Relaxed point defects in SiC (P63mc)

Each is one defect in a periodic cell, named by the atoms that it adds and removes. Nearby atoms may have rearranged, and its site needn't be the most stable one. Unless it was free, the lattice is the bulk crystal's, which may come from another functional.

N in place of one C atom (C71NSi72, atomic moments summing to 0.2 μB), relaxed in HSE06:
144
Lattice="9.237 0 0 4.6185 7.9995 0 0 0 20.1367" pbc="T T T"
Si 1.534 2.657 0.006
Si 4.616 2.659 0.009
Si 7.695 2.663 0.011
Si 3.077 5.324 0.01
Si 6.158 5.326 0.012
Si 4.619 7.988 0.012
Si 10.775 7.991 -0.001
C 3.077 0.005 1.882
C 6.162 0.005 1.881
C 9.237 0.002 1.889
C 4.619 2.669 1.89
C 7.698 2.668 1.889
C 10.777 2.669 1.887
C 3.08 5.335 1.89
C 6.158 5.334 1.891
C 9.238 5.333 1.883
Si 3.085 1.786 2.514
Si 6.16 1.784 2.513
Si 9.238 1.782 2.509
Si 4.621 4.449 2.515
Si 7.699 4.449 2.509
Si 10.782 4.451 2.514
Si 6.159 7.115 2.509
Si 9.243 7.119 2.507
Si 12.319 7.115 2.513
C 3.084 1.791 4.403
C 6.164 1.791 4.403
C 9.243 1.791 4.401
C 4.624 4.457 4.405
C 7.705 4.458 4.401
C 10.781 4.457 4.403
C 6.165 7.125 4.4
C 9.242 7.124 4.398
C 12.322 7.124 4.403
Si 1.548 0.905 5.029
Si 4.626 0.904 5.027
Si 7.706 0.905 5.028
Si 3.086 3.57 5.028
Si 6.167 3.571 5.028
Si 9.246 3.571 5.03
Si 4.627 6.238 5.028
Si 7.707 6.238 5.028
Si 10.783 6.237 5.027
C 1.551 0.908 6.929
C 4.63 0.908 6.929
C 7.71 0.909 6.928
C 3.091 3.575 6.929
C 6.17 3.575 6.928
C 9.249 3.575 6.929
C 4.631 6.242 6.928
C 7.71 6.242 6.929
C 10.788 6.242 6.929
Si 3.088 1.794 7.548
Si 6.168 1.794 7.548
Si 9.246 1.794 7.548
Si 4.628 4.461 7.547
Si 7.707 4.461 7.548
Si 10.785 4.461 7.548
Si 6.167 7.128 7.548
Si 12.325 7.128 7.548
Si 9.246 7.127 7.55
C 3.085 1.788 9.444
C 6.165 1.788 9.443
C 9.243 1.788 9.443
C 4.625 4.455 9.441
C 7.704 4.455 9.444
C 10.782 4.455 9.444
C 6.164 7.122 9.444
C 9.243 7.121 9.449
C 12.322 7.122 9.443
Si 0.004 0.008 10.065
Si 3.081 0.008 10.069
Si 6.163 0.008 10.068
Si 1.543 2.674 10.065
Si 4.622 2.674 10.064
Si 7.701 2.674 10.065
Si 3.083 5.34 10.064
Si 6.161 5.34 10.064
Si 9.241 5.339 10.069
C 0 0.001 11.962
C 3.077 0.002 11.967
C 6.161 0.002 11.966
C 1.539 2.667 11.962
C 4.619 2.667 11.957
C 7.698 2.667 11.962
C 3.079 5.333 11.957
C 6.158 5.333 11.957
C 9.237 5.331 11.967
Si 1.533 0.888 12.585
Si 4.616 0.888 12.584
Si 7.698 0.888 12.584
Si 9.234 3.548 12.585
Si 3.078 3.554 12.58
Si 6.154 3.554 12.58
Si 4.616 6.217 12.58
Si 7.693 6.218 12.584
Si 10.776 6.218 12.583
C 1.528 0.884 14.494
C 4.613 0.881 14.474
C 7.698 0.883 14.493
C 3.075 3.547 14.469
C 6.151 3.547 14.469
C 9.232 3.539 14.494
C 4.613 6.212 14.469
C 7.692 6.213 14.475
C 10.772 6.213 14.474
Si 3.076 1.771 15.105
Si 6.146 1.771 15.105
Si 9.229 1.765 15.092
Si 4.61 4.432 15.105
Si 7.682 4.433 15.105
Si 10.776 4.433 15.105
Si 6.147 7.091 15.105
Si 9.23 7.099 15.107
Si 12.311 7.092 15.105
C 3.057 1.764 16.993
C 6.159 1.763 16.994
N 9.225 1.756 16.993
C 4.607 4.424 16.996
C 7.686 4.41 16.994
C 10.766 4.411 16.993
C 6.134 7.098 16.994
C 9.227 7.091 16.995
C 12.317 7.099 16.994
Si 1.559 0.861 17.64
Si 4.61 0.868 17.637
Si 7.665 0.859 17.637
Si 3.074 3.54 17.64
Si 6.142 3.54 17.639
Si 9.231 3.568 17.641
Si 4.608 6.197 17.639
Si 7.695 6.209 17.636
Si 10.764 6.207 17.637
C 1.522 0.882 19.496
C 4.613 0.877 19.511
C 7.705 0.882 19.495
C 3.073 3.542 19.514
C 6.152 3.543 19.512
C 9.231 3.53 19.497
C 4.613 6.208 19.512
C 7.69 6.208 19.507
C 10.773 6.208 19.51
Si 9.229 5.323 20.134
Si 7.69 7.988 20.133

Ta in place of one Si atom (C72Si71Ta, charge -1), loosely relaxed in r2SCAN:
144
Lattice="9.237 0 0 4.6185 7.9995 0 0 0 20.1367" pbc="T T T"
Si 7.696 7.992 -0.002
C 1.618 2.74 1.825
C 7.629 2.735 1.814
C 4.622 7.833 1.816
C 6.159 0.001 1.887
C 4.623 2.661 1.885
C 3.08 5.328 1.887
C 6.157 5.323 1.889
C 9.234 5.343 1.881
C 7.698 7.996 1.884
Si 3.08 1.776 2.499
Si 6.165 1.785 2.51
Si 4.628 4.449 2.513
Si 7.703 4.461 2.491
Si 10.772 4.464 2.489
Si 6.184 7.088 2.509
Si 9.237 7.117 2.499
Si 12.302 7.092 2.515
Ta 9.241 1.695 2.594
C 3.091 1.792 4.398
C 6.167 1.791 4.405
C 4.627 4.457 4.401
C 7.71 4.456 4.399
C 10.784 4.457 4.396
C 6.168 7.12 4.408
C 9.248 7.127 4.4
C 12.324 7.121 4.409
C 9.244 1.784 4.616
Si 4.633 0.911 5.029
Si 3.095 3.573 5.026
Si 6.166 3.571 5.023
Si 4.629 6.233 5.026
Si 7.71 6.236 5.026
Si 10.791 6.238 5.03
Si 1.585 0.889 5.062
Si 7.677 0.89 5.066
Si 9.25 3.6 5.065
C 4.633 0.909 6.93
C 3.091 3.575 6.929
C 6.175 3.575 6.929
C 4.634 6.243 6.93
C 7.713 6.24 6.928
C 10.79 6.241 6.93
C 1.569 0.9 6.954
C 7.697 0.9 6.958
C 9.252 3.59 6.956
Si 9.248 1.793 7.547
Si 4.63 4.461 7.547
Si 9.249 7.128 7.55
Si 3.096 1.796 7.558
Si 6.164 1.796 7.559
Si 7.707 4.465 7.559
Si 10.79 4.466 7.56
Si 6.173 7.123 7.557
Si 12.325 7.123 7.558
C 3.089 1.793 9.446
C 6.163 1.793 9.447
C 9.246 1.791 9.44
C 4.627 4.457 9.44
C 7.704 4.459 9.446
C 10.787 4.459 9.447
C 6.167 7.121 9.445
C 9.245 7.125 9.441
C 12.324 7.12 9.446
Si 0.005 0.009 10.066
Si 3.085 0.009 10.067
Si 6.163 0.009 10.067
Si 1.544 2.676 10.066
Si 4.624 2.678 10.071
Si 7.703 2.675 10.066
Si 3.086 5.342 10.071
Si 6.162 5.342 10.07
Si 9.242 5.343 10.067
C 0 0.002 11.951
C 3.079 0.002 11.953
C 6.158 0.002 11.954
C 4.618 2.668 11.955
C 7.698 2.667 11.952
C 10.776 2.667 11.953
C 3.08 5.333 11.956
C 6.158 5.333 11.954
C 9.237 5.335 11.954
Si 1.536 0.887 12.579
Si 4.615 0.886 12.581
Si 7.695 0.887 12.578
Si 3.075 3.552 12.58
Si 6.156 3.552 12.579
Si 9.233 3.553 12.579
Si 4.616 6.221 12.578
Si 7.694 6.22 12.58
Si 10.773 6.22 12.58
C 1.531 0.88 14.463
C 4.611 0.878 14.464
C 7.69 0.88 14.462
C 3.07 3.545 14.461
C 6.152 3.545 14.46
C 9.229 3.546 14.463
C 4.611 6.214 14.459
C 7.689 6.213 14.463
C 10.768 6.213 14.463
Si 3.068 1.764 15.098
Si 6.147 1.764 15.097
Si 9.226 1.765 15.099
Si 4.608 4.431 15.089
Si 7.686 4.432 15.098
Si 10.766 4.432 15.098
Si 6.147 7.098 15.098
Si 9.226 7.097 15.102
Si 12.306 7.097 15.097
C 3.064 1.755 16.983
C 6.142 1.755 16.982
C 9.222 1.757 16.986
C 4.604 4.423 16.967
C 7.68 4.424 16.984
C 10.763 4.423 16.983
C 6.142 7.089 16.985
C 9.222 7.088 16.99
C 12.302 7.089 16.983
Si 1.529 0.871 17.616
Si 4.608 0.873 17.622
Si 7.682 0.87 17.616
Si 3.076 3.539 17.61
Si 6.136 3.537 17.608
Si 9.225 3.542 17.611
Si 4.605 6.195 17.606
Si 7.683 6.203 17.621
Si 10.768 6.204 17.621
C 1.53 0.881 19.499
C 4.61 0.875 19.502
C 7.689 0.88 19.499
C 3.082 3.543 19.479
C 6.135 3.541 19.48
C 9.229 3.555 19.487
C 4.609 6.19 19.48
C 7.685 6.208 19.503
C 10.772 6.211 19.502
Si 4.608 2.654 20.124
Si 7.689 2.68 20.107
Si 10.78 2.682 20.109
Si 3.068 5.314 20.129
Si 6.155 5.314 20.133
Si 9.234 5.33 20.134
Si 4.615 7.969 20.093
Si 10.767 7.99 20.133

Ta in place of one Si atom (C72Si71Ta, charge -3), relaxed in r2SCAN:
144
Lattice="9.237 0 0 4.6185 7.9995 0 0 0 20.1367" pbc="T T T"
Si 1.547 2.65 0.018
Si 4.617 2.643 0.008
Si 7.692 2.645 0.008
Si 3.077 5.31 0.007
Si 6.154 5.309 -0.001
Si 9.242 5.323 0.026
Si 4.615 7.974 0.004
Si 7.71 7.98 0.025
Si 10.766 7.973 0.026
C 1.544 2.664 1.901
C 4.623 2.661 1.895
C 7.702 2.665 1.896
C 3.083 5.329 1.896
C 6.164 5.33 1.889
C 9.241 5.335 1.906
C 4.624 7.996 1.894
C 7.705 7.993 1.905
C 10.777 7.993 1.908
Si 3.081 1.777 2.511
Si 6.167 1.781 2.512
Si 9.248 1.783 2.517
Si 4.628 4.448 2.508
Si 7.709 4.45 2.518
Si 10.778 4.445 2.513
Si 6.17 7.115 2.517
Si 9.238 7.111 2.523
Si 12.325 7.114 2.513
C 3.094 1.802 4.404
C 6.172 1.801 4.402
C 9.249 1.799 4.406
C 4.633 4.467 4.4
C 7.709 4.466 4.406
C 10.792 4.468 4.405
C 6.17 7.131 4.405
C 9.252 7.136 4.411
C 12.331 7.132 4.402
Si 1.554 0.914 5.025
Si 4.638 0.919 5.03
Si 7.714 0.915 5.029
Si 3.099 3.584 5.03
Si 6.174 3.582 5.029
Si 9.252 3.581 5.025
Si 4.635 6.247 5.03
Si 7.711 6.247 5.025
Si 10.797 6.25 5.029
C 1.559 0.926 6.922
C 4.64 0.928 6.922
C 7.719 0.926 6.925
C 3.102 3.594 6.925
C 6.178 3.593 6.925
C 9.258 3.593 6.923
C 4.639 6.259 6.926
C 7.716 6.258 6.918
C 10.8 6.259 6.921
Si 9.253 7.142 7.542
Si 3.095 1.811 7.551
Si 6.177 1.812 7.55
Si 9.256 1.813 7.554
Si 4.638 4.479 7.555
Si 7.716 4.48 7.552
Si 10.793 4.478 7.552
Si 6.179 7.144 7.551
Si 12.334 7.144 7.552
C 3.096 1.804 9.428
C 6.173 1.803 9.431
C 9.253 1.803 9.438
C 4.634 4.469 9.439
C 7.714 4.471 9.434
C 10.793 4.469 9.431
C 6.177 7.136 9.434
C 9.252 7.134 9.41
C 12.331 7.135 9.433
Si 3.107 0.023 10.049
Si 9.256 5.364 10.048
Si 0.012 0.013 10.063
Si 6.157 0.015 10.057
Si 1.563 2.69 10.059
Si 4.628 2.681 10.075
Si 7.704 2.686 10.062
Si 6.17 5.352 10.07
Si 12.323 5.351 10.074
C 3.098 0.005 11.924
C 6.154 0.003 11.928
C 1.549 2.668 11.943
C 7.702 2.667 11.945
C 9.244 5.351 11.923
C 4.623 7.991 11.94
C 4.627 2.672 11.957
C 3.085 5.336 11.957
C 6.167 5.336 11.954
Si 9.238 3.565 12.546
Si 1.542 0.87 12.554
Si 4.627 0.888 12.559
Si 7.694 0.871 12.554
Si 3.087 3.554 12.575
Si 6.163 3.553 12.581
Si 4.623 6.218 12.582
Si 7.696 6.223 12.573
Si 10.785 6.227 12.566
C 1.642 0.802 14.404
C 7.578 0.787 14.411
C 9.24 3.686 14.405
C 4.608 0.86 14.46
C 3.073 3.53 14.473
C 6.162 3.532 14.476
C 4.617 6.197 14.475
C 7.697 6.203 14.461
C 10.768 6.199 14.462
Si 3.084 1.739 15.108
Si 6.123 1.744 15.099
Ta 9.216 1.773 15.126
Si 4.614 4.412 15.098
Si 7.693 4.447 15.099
Si 10.771 4.436 15.11
Si 6.17 7.068 15.089
Si 9.224 7.075 15.106
Si 12.296 7.056 15.092
C 3.057 1.724 17.005
C 6.143 1.725 16.998
C 4.603 4.393 16.996
C 7.687 4.396 16.999
C 10.755 4.391 17.007
C 6.147 7.06 16.991
C 9.222 7.061 17.003
C 12.297 7.057 16.995
C 9.215 1.716 17.172
Si 4.607 0.845 17.632
Si 3.066 3.51 17.632
Si 6.153 3.511 17.631
Si 4.61 6.181 17.63
Si 7.684 6.178 17.634
Si 10.764 6.177 17.635
Si 1.53 0.825 17.667
Si 7.672 0.829 17.68
Si 9.215 3.522 17.666
C 1.549 0.857 19.544
C 4.617 0.861 19.518
C 7.679 0.853 19.55
C 3.077 3.528 19.515
C 6.154 3.526 19.515
C 9.234 3.544 19.546
C 4.614 6.192 19.514
C 7.695 6.198 19.521
C 10.773 6.197 19.52

Ta in place of one Si atom (C72Si71Ta, charge -2, atomic moments summing to 0.5 μB), relaxed in r2SCAN:
144
Lattice="9.237 0 0 4.6185 7.9995 0 0 0 20.1367" pbc="T T T"
Si 4.613 2.65 0.005
Si 1.538 2.652 0.013
Si 7.689 2.65 0.008
Si 3.074 5.316 0.005
Si 6.151 5.315 -0.001
Si 9.234 5.326 0.021
Si 4.612 7.978 0.007
Si 7.701 7.981 0.02
Si 10.763 7.979 0.022
C 1.54 2.663 1.898
C 4.618 2.662 1.893
C 7.696 2.664 1.895
C 3.077 5.329 1.893
C 6.158 5.329 1.889
C 9.236 5.335 1.903
C 4.619 7.994 1.895
C 7.701 7.994 1.903
C 10.772 7.994 1.905
Si 3.08 1.778 2.516
Si 6.16 1.78 2.516
Si 9.242 1.78 2.516
Si 4.621 4.447 2.511
Si 7.703 4.448 2.517
Si 10.776 4.446 2.516
Si 6.164 7.113 2.517
Si 9.237 7.112 2.526
Si 12.318 7.112 2.515
C 3.088 1.795 4.403
C 6.167 1.796 4.402
C 9.245 1.793 4.403
C 4.628 4.462 4.399
C 7.704 4.46 4.403
C 10.786 4.461 4.403
C 6.166 7.126 4.403
C 9.246 7.128 4.41
C 12.326 7.128 4.401
Si 1.55 0.907 5.03
Si 4.631 0.911 5.032
Si 7.709 0.909 5.032
Si 3.093 3.576 5.031
Si 6.169 3.576 5.032
Si 9.247 3.574 5.03
Si 4.63 6.241 5.032
Si 7.707 6.24 5.03
Si 10.79 6.242 5.031
C 1.554 0.912 6.922
C 4.635 0.915 6.92
C 7.713 0.913 6.924
C 3.096 3.581 6.922
C 6.172 3.58 6.923
C 9.252 3.579 6.922
C 4.634 6.245 6.924
C 7.711 6.244 6.918
C 10.795 6.245 6.919
Si 9.248 7.13 7.541
Si 3.09 1.799 7.551
Si 6.171 1.8 7.551
Si 9.25 1.8 7.554
Si 4.632 4.466 7.555
Si 7.71 4.466 7.552
Si 10.788 4.465 7.551
Si 6.173 7.131 7.551
Si 12.329 7.131 7.552
C 3.09 1.798 9.427
C 6.168 1.796 9.429
C 9.248 1.796 9.436
C 4.629 4.462 9.437
C 7.708 4.464 9.432
C 10.787 4.463 9.429
C 6.171 7.129 9.432
C 9.247 7.128 9.409
C 12.326 7.129 9.431
Si 3.1 0.016 10.047
Si 9.249 5.358 10.046
Si 0.007 0.007 10.061
Si 6.154 0.009 10.054
Si 1.555 2.684 10.058
Si 4.623 2.676 10.071
Si 7.7 2.68 10.061
Si 6.166 5.346 10.068
Si 12.318 5.345 10.071
C 3.093 0.002 11.922
C 6.15 0 11.926
C 1.543 2.667 11.943
C 7.698 2.665 11.944
C 9.238 5.351 11.921
C 4.618 7.99 11.94
C 4.622 2.669 11.954
C 3.08 5.334 11.955
C 6.161 5.334 11.953
Si 1.54 0.869 12.55
Si 9.233 3.568 12.542
Si 4.622 0.886 12.558
Si 7.688 0.87 12.553
Si 3.081 3.553 12.573
Si 6.158 3.551 12.578
Si 4.617 6.217 12.579
Si 7.692 6.223 12.57
Si 10.779 6.225 12.564
C 1.639 0.808 14.402
C 7.57 0.79 14.414
C 9.236 3.69 14.403
C 4.605 0.865 14.46
C 3.069 3.535 14.473
C 6.156 3.537 14.475
C 4.612 6.202 14.474
C 7.69 6.208 14.461
C 10.763 6.203 14.463
Si 3.082 1.745 15.104
Si 6.119 1.75 15.095
Ta 9.214 1.776 15.119
Si 4.609 4.418 15.095
Si 10.769 4.442 15.105
Si 7.686 4.451 15.094
Si 6.163 7.074 15.084
Si 9.22 7.081 15.101
Si 12.291 7.061 15.088
C 3.054 1.731 17.003
C 6.137 1.732 16.999
C 4.599 4.399 16.997
C 7.682 4.403 16.997
C 10.752 4.398 17.005
C 6.142 7.068 16.991
C 9.219 7.068 17
C 12.294 7.065 16.997
C 9.211 1.729 17.17
Si 4.6 0.85 17.627
Si 3.061 3.516 17.627
Si 6.148 3.518 17.624
Si 4.606 6.186 17.622
Si 7.682 6.187 17.628
Si 10.759 6.184 17.63
Si 1.532 0.835 17.662
Si 7.663 0.836 17.671
Si 9.215 3.533 17.662
C 1.544 0.859 19.542
C 4.61 0.867 19.517
C 7.676 0.859 19.545
C 3.071 3.534 19.514
C 6.15 3.532 19.513
C 9.229 3.55 19.543
C 4.609 6.199 19.512
C 7.69 6.202 19.518
C 10.767 6.203 19.519

Ta in place of one Si atom (C72Si71Ta, atomic moments summing to 0.5 μB), loosely relaxed in r2SCAN:
144
Lattice="9.237 0 0 4.6185 7.9995 0 0 0 20.1367" pbc="T T T"
C 0.002 0.002 1.889
C 3.082 0.001 1.885
C 6.159 0.001 1.884
C 1.539 2.666 1.89
C 4.62 2.672 1.874
C 7.7 2.667 1.889
C 3.083 5.332 1.876
C 6.159 5.333 1.879
C 9.239 5.335 1.885
Si 3.09 1.785 2.5
Si 6.156 1.785 2.5
Si 9.241 1.781 2.518
Si 4.624 4.449 2.508
Si 7.7 4.451 2.504
Si 10.786 4.451 2.501
Si 6.164 7.111 2.503
Si 9.242 7.115 2.513
Si 12.32 7.109 2.5
C 3.101 1.796 4.381
C 6.155 1.793 4.381
C 9.245 1.786 4.439
C 4.63 4.456 4.399
C 7.701 4.458 4.389
C 10.798 4.458 4.383
C 6.17 7.113 4.387
C 9.247 7.12 4.405
C 12.324 7.109 4.382
Si 1.591 0.887 5.001
Si 4.629 0.905 5.032
Si 7.67 0.88 4.992
Si 3.095 3.57 5.031
Si 6.173 3.569 5.03
Si 9.255 3.606 5.008
Si 4.632 6.238 5.03
Si 7.71 6.234 5.037
Si 10.79 6.231 5.033
C 1.708 0.844 6.863
C 7.526 0.806 6.853
C 4.628 0.906 6.928
C 3.101 3.578 6.931
C 6.179 3.575 6.929
C 9.271 3.715 6.874
C 4.637 6.248 6.929
C 7.71 6.234 6.93
C 10.79 6.232 6.928
Ta 9.197 1.73 7.442
Si 3.122 1.8 7.567
Si 6.124 1.802 7.573
Si 4.636 4.464 7.561
Si 7.711 4.475 7.569
Si 10.801 4.477 7.568
Si 6.188 7.109 7.569
Si 9.248 7.122 7.558
Si 12.312 7.083 7.574
C 4.629 4.456 9.449
C 7.707 4.458 9.449
C 6.171 7.118 9.45
C 9.249 7.123 9.445
C 3.087 1.793 9.452
C 6.167 1.794 9.455
C 9.24 1.784 9.545
C 10.789 4.453 9.452
C 12.329 7.117 9.455
Si 3.086 0.009 10.078
Si 6.165 0.008 10.08
Si 4.623 2.677 10.089
Si 7.705 2.686 10.099
Si 10.779 2.675 10.098
Si 3.086 5.337 10.088
Si 6.168 5.341 10.083
Si 9.245 5.34 10.077
Si 4.633 7.998 10.1
C 3.08 0.002 11.963
C 6.158 0 11.964
C 1.545 2.668 11.98
C 4.617 2.671 11.971
C 7.686 2.67 11.984
C 3.081 5.329 11.971
C 6.158 5.331 11.968
C 9.238 5.332 11.963
C 4.617 7.984 11.986
Si 1.535 0.883 12.592
Si 4.616 0.887 12.59
Si 7.693 0.883 12.596
Si 3.078 3.553 12.602
Si 6.148 3.553 12.604
Si 9.232 3.551 12.592
Si 4.614 6.21 12.605
Si 7.695 6.219 12.587
Si 10.775 6.219 12.59
C 1.533 0.879 14.479
C 4.612 0.881 14.477
C 7.69 0.879 14.482
C 3.073 3.547 14.486
C 6.148 3.549 14.487
C 9.23 3.547 14.479
C 4.612 6.207 14.488
C 7.691 6.214 14.475
C 10.77 6.214 14.477
Si 3.069 1.765 15.108
Si 6.149 1.767 15.108
Si 9.227 1.766 15.106
Si 4.609 4.432 15.116
Si 7.688 4.434 15.107
Si 10.766 4.433 15.108
Si 6.148 7.098 15.107
Si 9.227 7.099 15.105
Si 12.308 7.099 15.108
C 3.066 1.762 17.001
C 6.145 1.763 17.001
C 9.224 1.763 17
C 4.605 4.429 17.008
C 7.685 4.43 17
C 10.763 4.43 17.001
C 6.146 7.095 17
C 9.225 7.096 16.999
C 12.303 7.096 17.002
Si 1.53 0.876 17.621
Si 4.609 0.877 17.62
Si 7.688 0.877 17.622
Si 3.068 3.542 17.622
Si 6.15 3.543 17.622
Si 9.227 3.543 17.621
Si 4.609 6.21 17.622
Si 7.688 6.21 17.62
Si 10.767 6.21 17.62
C 1.533 0.88 19.51
C 4.611 0.88 19.508
C 7.691 0.88 19.511
C 3.069 3.546 19.509
C 6.153 3.546 19.51
C 9.23 3.547 19.51
C 4.612 6.215 19.51
C 7.692 6.214 19.508
C 10.769 6.214 19.508
Si 4.615 2.662 20.127
Si 7.696 2.661 20.134
Si 10.77 2.66 20.134
Si 3.076 5.327 20.128
Si 6.155 5.328 20.129
Si 9.233 5.328 20.133
Si 7.695 7.994 20.132
Si 10.772 7.994 20.132
Si 13.852 7.996 20.134
